Relaxed crystal structures

LiGa2 (F-43m), relaxed in r2SCAN:
{"group": "F-43m", "cell": {"a": 5.975}, "sites": [["Li", "4b", 0.5, 0.5, 0.5], ["Ga", "4a", 0, 0, 0], ["Ga", "4c", 0.25, 0.25, 0.25]]}

ZnGa2 (P4/mmm), relaxed in r2SCAN:
{"group": "P4/mmm", "cell": {"a": 2.909, "c": 6.103}, "sites": [["Zn", "1a", 0, 0, 0], ["Ga", "2h", 0.5, 0.5, 0.2932]]}

ZnGa2 (P4/mmm), relaxed in PBE:
{"group": "P4/mmm", "cell": {"a": 2.919, "c": 6.41}, "sites": [["Zn", "1a", 0, 0, 0], ["Ga", "2h", 0.5, 0.5, 0.2958]]}

LiGa2 (P4/mmm), relaxed in r2SCAN:
{"group": "P4/mmm", "cell": {"a": 2.764, "c": 6.458}, "sites": [["Li", "1a", 0, 0, 0], ["Ga", "2h", 0.5, 0.5, 0.3044]]}

NaGa2 (P6/mmm), relaxed in PBE:
{"group": "P6/mmm", "cell": {"a": 4.512, "c": 3.631}, "sites": [["Na", "1a", 0, 0, 0], ["Ga", "2d", "1/3", "2/3", 0.5]]}

NaGa2 (P6/mmm), relaxed in r2SCAN:
{"group": "P6/mmm", "cell": {"a": 4.429, "c": 3.577}, "sites": [["Na", "1a", 0, 0, 0], ["Ga", "2d", "1/3", "2/3", 0.5]]}

LiGa2 (P6/mmm), relaxed in PBE:
{"group": "P6/mmm", "cell": {"a": 4.362, "c": 3.176}, "sites": [["Li", "1a", 0, 0, 0], ["Ga", "2d", "1/3", "2/3", 0.5]]}
